Relaxed structures: Li2Ca2BrCl5

In Li2Ca2BrCl5, every Ca atom was replaced by Sr, Cd or Sn. Each began in the structure of Li2Ca2BrCl5, and the atoms and the lattice relaxed within its symmetry.

Li2Ca2BrCl5 (P1), relaxed in HSE06 (our DFT code):
10
Lattice="3.3144 1.9292 6.1313 -3.4913 1.9062 6.2363 -0.1083 -3.9157 6.2093" pbc="T T T"
Ca -0.058 0.028 5.58
Li -3.427 1.745 6.313
Cl 2.047 0.104 7.349
Cl -1.24 1.714 7.423
Br -1.047 -1.942 7.491
Li -0.238 -0.034 9.463
Cl 1.124 -1.832 10.517
Cl -2.411 -0.197 10.54
Cl 0.772 2.001 10.527
Ca -0.302 -0.045 14.931

Li2Ca2BrCl5 (P1), relaxed in LDA (VASP):
10
Lattice="3.2045 1.9115 5.8816 -3.3512 1.9044 5.9643 -0.08 -3.7672 5.9077" pbc="T T T"
Ca -0.04 0.044 5.306
Cl 1.949 0.217 7.111
Cl -1.208 1.669 7.143
Br -0.937 -1.876 7.196
Li -0.159 0.071 8.889
Cl 1.132 -1.657 10.108
Cl -2.26 -0.182 10.125
Cl 0.715 1.986 10.119
Li -0.095 3.715 11.782
Ca -0.267 0.05 14.246

Li2Ca2BrCl5 (P1), relaxed in r2SCAN+rVV10 (our DFT code):
10
Lattice="3.2758 1.9372 6.039 -3.4355 1.9216 6.132 -0.0936 -3.8566 6.085" pbc="T T T"
Ca -0.047 0.04 5.474
Cl 2.011 0.173 7.278
Cl -1.231 1.708 7.33
Br -0.999 -1.919 7.379
Li -0.197 0.037 9.194
Cl 1.133 -1.744 10.367
Cl -2.337 -0.184 10.396
Cl 0.751 2.006 10.38
Li -0.107 3.736 12.156
Ca -0.281 0.016 14.665

Li2Ca2BrCl5 (P1), relaxed in HSEsol (our DFT code):
10
Lattice="3.2656 1.9292 6.0109 -3.4308 1.9128 6.1069 -0.097 -3.8475 6.0608" pbc="T T T"
Ca -0.05 0.039 5.446
Cl 1.995 0.169 7.241
Cl -1.227 1.689 7.301
Br -0.993 -1.906 7.353
Li -0.207 0.032 9.162
Cl 1.138 -1.744 10.324
Cl 0.742 2.008 10.334
Cl -2.346 -0.196 10.353
Li -0.113 3.717 12.105
Ca -0.288 0.01 14.596

Li2Ca2BrCl5 (P1), relaxed in AM05 (SIESTA):
10
Lattice="3.3064 1.9692 5.97 -3.449 1.9649 6.0481 -0.0756 -3.8713 5.9891" pbc="T T T"
Ca -0.038 0.046 5.35
Cl 1.969 0.224 7.236
Br -0.95 -1.899 7.309
Cl -1.225 1.702 7.255
Li -0.142 0.084 9.018
Cl 1.214 -1.715 10.261
Cl -2.344 -0.204 10.279
Cl 0.744 2.082 10.271
Li -0.093 3.834 11.954
Ca -0.263 0.062 14.408

Li2Sr2BrCl5 (P1), relaxed in PBEsol (our DFT code):
10
Lattice="3.3685 2.0402 5.9577 -3.5127 2.037 6.0332 -0.0756 -3.9596 5.9566" pbc="T T T"
Sr -0.043 0.065 5.181
Cl 1.977 0.406 7.238
Br -0.783 -1.97 7.348
Cl -1.352 1.644 7.258
Li -0.151 0.11 9.019
Cl 1.285 -1.561 10.275
Cl -2.275 -0.287 10.268
Cl 0.59 2.117 10.283
Li -0.111 3.985 11.955
Sr -0.272 0.1 14.22

Li2Sr2BrCl5 (P1), relaxed in r2SCAN (our DFT code):
10
Lattice="3.402 2.0507 6.0587 -3.5713 2.0361 6.1526 -0.0978 -4.02 6.0833" pbc="T T T"
Sr -0.056 0.059 5.301
Cl 2.02 0.375 7.341
Cl -1.379 1.66 7.385
Br -0.84 -2.003 7.47
Li -0.203 0.074 9.242
Cl 1.261 -1.621 10.451
Cl -2.33 -0.298 10.459
Cl 0.596 2.112 10.457
Li -0.139 3.97 12.212
Sr -0.305 0.059 14.516

Li2Sr2BrCl5 (P1), relaxed in r2SCAN+rVV10 (our DFT code):
10
Lattice="3.3905 2.0694 5.8931 -3.5234 2.0662 5.9612 -0.0702 -3.9719 5.8742" pbc="T T T"
Sr -0.04 0.081 5.059
Cl 1.979 0.451 7.174
Cl -1.366 1.654 7.179
Br -0.755 -1.978 7.273
Li -0.13 0.136 8.912
Cl 1.311 -1.515 10.165
Cl -2.256 -0.279 10.152
Cl 0.57 2.148 10.185
Li -0.101 4.044 11.824
Sr -0.262 0.133 13.996

Li2Sr2BrCl5 (P1), relaxed in AM05 (SIESTA):
10
Lattice="3.4106 2.0743 5.9425 -3.5305 2.0753 6.002 -0.0603 -3.9714 5.9138" pbc="T T T"
Sr -0.037 0.08 5.12
Cl 1.969 0.445 7.232
Cl -1.352 1.657 7.238
Br -0.743 -1.965 7.339
Li -0.105 0.15 8.948
Cl 1.347 -1.528 10.244
Cl -2.28 -0.28 10.223
Cl 0.593 2.178 10.264
Li -0.084 4.069 11.882
Sr -0.243 0.148 14.106

Li2Cd2BrCl5 (P1), relaxed in PBEsol (our DFT code):
10
Lattice="3.2168 1.9075 5.9212 -3.2956 1.9191 5.9613 -0.0301 -3.7262 5.9099" pbc="T T T"
Cd -0.011 0.031 5.355
Br -0.983 -1.8 7.187
Cl 1.979 0.141 7.159
Cl -1.108 1.759 7.17
Li -0.076 0.117 8.914
Cl 1.178 -1.753 10.116
Cl -2.257 -0.08 10.133
Cl 0.885 2.043 10.147
Li -0.009 3.728 11.788
Cd -0.168 0.094 14.268

Li2Cd2BrCl5 (P1), relaxed in r2SCAN (our DFT code):
10
Lattice="3.2434 1.9148 5.9856 -3.3317 1.9211 6.0327 -0.0394 -3.7686 5.9882" pbc="T T T"
Cd -0.016 0.031 5.432
Cl 2.006 0.115 7.223
Cl -1.117 1.772 7.242
Br -1.017 -1.829 7.257
Li -0.099 0.094 9.051
Cl 1.169 -1.794 10.222
Cl -2.291 -0.085 10.244
Cl 0.893 2.043 10.254
Li -0.018 3.722 11.956
Cd -0.177 0.07 14.458

Li2Cd2BrCl5 (P1), relaxed in r2SCAN+rVV10 (our DFT code):
10
Lattice="3.2182 1.9077 5.9397 -3.3032 1.9137 5.9851 -0.038 -3.736 5.9356" pbc="T T T"
Cd -0.014 0.034 5.381
Br -0.993 -1.823 7.206
Cl 1.991 0.141 7.177
Cl -1.124 1.759 7.19
Li -0.089 0.104 8.956
Cl 1.158 -1.75 10.148
Cl -2.251 -0.081 10.168
Cl 0.874 2.024 10.18
Li -0.019 3.718 11.846
Cd -0.175 0.082 14.334

Li2Cd2BrCl5 (P1), relaxed in AM05 (SIESTA):
10
Lattice="3.2404 1.9392 5.8801 -3.3232 1.9593 5.9194 -0.0249 -3.7519 5.8543" pbc="T T T"
Cd -0.01 0.035 5.266
Br -0.971 -1.787 7.147
Cl 1.965 0.171 7.125
Cl -1.108 1.774 7.127
Li -0.066 0.143 8.855
Cl 1.217 -1.743 10.049
Cl -2.284 -0.077 10.064
Cl 0.879 2.108 10.082
Li -0.013 3.808 11.71
Cd -0.179 0.128 14.103

Li2Sn2BrCl5 (P1), relaxed in PBEsol (our DFT code):
10
Lattice="3.3076 2.1954 6.002 -3.4231 2.207 6.059 -0.0492 -3.9302 5.8809" pbc="T T T"
Sn -0.03 0.186 5.426
Cl -1.293 1.692 7.147
Br -0.666 -1.873 7.251
Cl 1.913 0.62 7.267
Li -0.069 0.335 8.999
Cl -2.213 -0.249 10.101
Cl 1.312 -1.331 10.238
Cl 0.493 2.389 10.287
Li -0.094 4.336 11.965
Sn -0.211 0.429 14.408

Li2Sn2BrCl5 (P1), relaxed in r2SCAN (our DFT code):
10
Lattice="3.3934 2.3166 6.172 -3.4679 2.3354 6.2041 -0.0234 -3.9618 5.9653" pbc="T T T"
Sn 0.024 0.255 5.654
Cl -1.371 1.67 7.281
Br -0.51 -1.86 7.355
Cl 1.9 0.821 7.408
Li -0.025 0.492 9.22
Cl -2.139 -0.287 10.273
Cl 1.453 -1.132 10.413
Cl 0.376 2.569 10.494
Sn -0.163 0.615 14.819
Li -0.086 0.664 18.257

Li2Sn2BrCl5 (P1), relaxed in LDA (VASP):
10
Lattice="3.232 2.1683 5.8059 -3.3319 2.1882 5.8508 -0.0341 -3.8616 5.6741" pbc="T T T"
Sn -0.007 0.185 5.153
Cl -1.248 1.672 6.912
Br -0.605 -1.853 7.037
Cl 1.892 0.644 7.06
Li -0.053 0.35 8.686
Cl -2.145 -0.23 9.764
Cl 1.273 -1.267 9.938
Cl 0.466 2.35 9.973
Li -0.066 4.303 11.563
Sn -0.211 0.438 13.84

Li2Sn2BrCl5 (P1), relaxed in r2SCAN+rVV10 (our DFT code):
10
Lattice="3.3364 2.3008 5.9998 -3.3963 2.328 6.0204 -0.0089 -3.9237 5.7878" pbc="T T T"
Sn 0.046 0.274 5.4
Cl -1.296 1.712 7.063
Br -0.526 -1.843 7.177
Cl 1.914 0.786 7.242
Li -0.004 0.489 8.952
Cl -2.13 -0.223 9.966
Cl 1.389 -1.151 10.17
Cl 0.421 2.548 10.227
Sn -0.139 0.613 14.305
Li -0.055 0.684 17.731

Li2Sn2BrCl5 (P1), relaxed in HSEsol (our DFT code):
10
Lattice="3.3327 2.2367 6.0552 -3.4247 2.2553 6.0968 -0.0316 -3.9296 5.8959" pbc="T T T"
Sn 0.004 0.214 5.524
Cl -1.328 1.656 7.171
Br -0.568 -1.857 7.266
Cl 1.886 0.719 7.295
Li -0.041 0.398 9.063
Cl -2.157 -0.285 10.129
Cl 1.389 -1.227 10.27
Cl 0.422 2.466 10.33
Li -0.077 4.446 12.063
Sn -0.181 0.501 14.548

Li2Sn2BrCl5 (P1), relaxed in AM05 (SIESTA):
10
Lattice="3.347 2.1508 6.0188 -3.4576 2.1705 6.0693 -0.0392 -3.948 5.9284" pbc="T T T"
Sn -0.03 0.139 5.39
Cl -1.287 1.685 7.206
Br -0.686 -1.889 7.325
Cl 1.931 0.552 7.302
Li -0.073 0.265 9.01
Cl -2.248 -0.256 10.19
Cl 1.34 -1.412 10.304
Cl 0.537 2.339 10.333
Li -0.071 4.241 11.98
Sn -0.202 0.343 14.414

Li2Sr2BrCl5 (P1), held on the lattice of Li2Ca2BrCl5, relaxed in HSE06 (our DFT code):
10
Lattice="3.3139 1.9293 6.1311 -3.4935 1.9054 6.2379 -0.1105 -3.917 6.2107" pbc="T T T"
Sr -0.07 0.022 5.411
Cl 1.962 0.339 7.445
Cl -1.401 1.519 7.509
Br -0.815 -1.99 7.604
Li -0.22 -0.019 9.348
Cl 1.216 -1.61 10.627
Cl 0.55 1.935 10.596
Cl -2.245 -0.398 10.657
Li -0.153 3.716 12.319
Sr -0.314 -0.051 14.764

Li2Sr2BrCl5 (P1), held on the lattice of Li2Ca2BrCl5, relaxed in PBEsol (our DFT code):
10
Lattice="3.2659 1.9334 6.0093 -3.4243 1.9201 6.1006 -0.091 -3.8429 6.0518" pbc="T T T"
Sr -0.058 0.037 5.246
Cl 1.899 0.41 7.333
Cl -1.383 1.499 7.362
Br -0.739 -1.953 7.459
Li -0.156 0.048 9.072
Cl 1.234 -1.5 10.418
Cl -2.171 -0.381 10.434
Cl 0.509 1.957 10.403
Li -0.127 3.768 12.012
Sr -0.292 0.018 14.393

Li2Sr2BrCl5 (P1), held on the lattice of Li2Ca2BrCl5, relaxed in r2SCAN (our DFT code):
10
Lattice="3.2997 1.9384 6.0998 -3.4673 1.9183 6.1988 -0.1013 -3.8896 6.1599" pbc="T T T"
Sr -0.064 0.031 5.346
Cl 1.936 0.382 7.428
Cl -1.399 1.51 7.474
Br -0.776 -1.978 7.568
Li -0.187 0.017 9.249
Cl 1.231 -1.549 10.576
Cl -2.205 -0.395 10.601
Cl 0.524 1.949 10.554
Li -0.14 3.757 12.222
Sr -0.302 -0.016 14.644

Li2Sr2BrCl5 (P1), held on the lattice of Li2Ca2BrCl5, relaxed in r2SCAN+rVV10 (our DFT code):
10
Lattice="3.2745 1.9376 6.039 -3.4369 1.9224 6.1334 -0.0947 -3.8569 6.0854" pbc="T T T"
Sr -0.061 0.037 5.253
Cl 1.905 0.418 7.371
Cl -1.398 1.492 7.403
Br -0.736 -1.963 7.502
Li -0.164 0.042 9.127
Cl 1.237 -1.493 10.477
Cl -2.167 -0.395 10.496
Cl 0.492 1.953 10.461
Li -0.134 3.773 12.082
Sr -0.298 0.01 14.456

Li2Sr2BrCl5 (P1), held on the lattice of Li2Ca2BrCl5, relaxed in AM05 (SIESTA):
10
Lattice="3.3063 1.9684 5.9707 -3.4502 1.9643 6.0493 -0.076 -3.8716 5.9905" pbc="T T T"
Sr -0.052 0.047 5.16
Cl 1.895 0.449 7.3
Cl -1.39 1.511 7.313
Br -0.7 -1.961 7.421
Li -0.12 0.083 8.984
Cl 1.287 -1.476 10.35
Cl 0.504 2.019 10.339
Cl -2.178 -0.378 10.351
Li -0.109 3.857 11.914
Sr -0.275 0.058 14.225
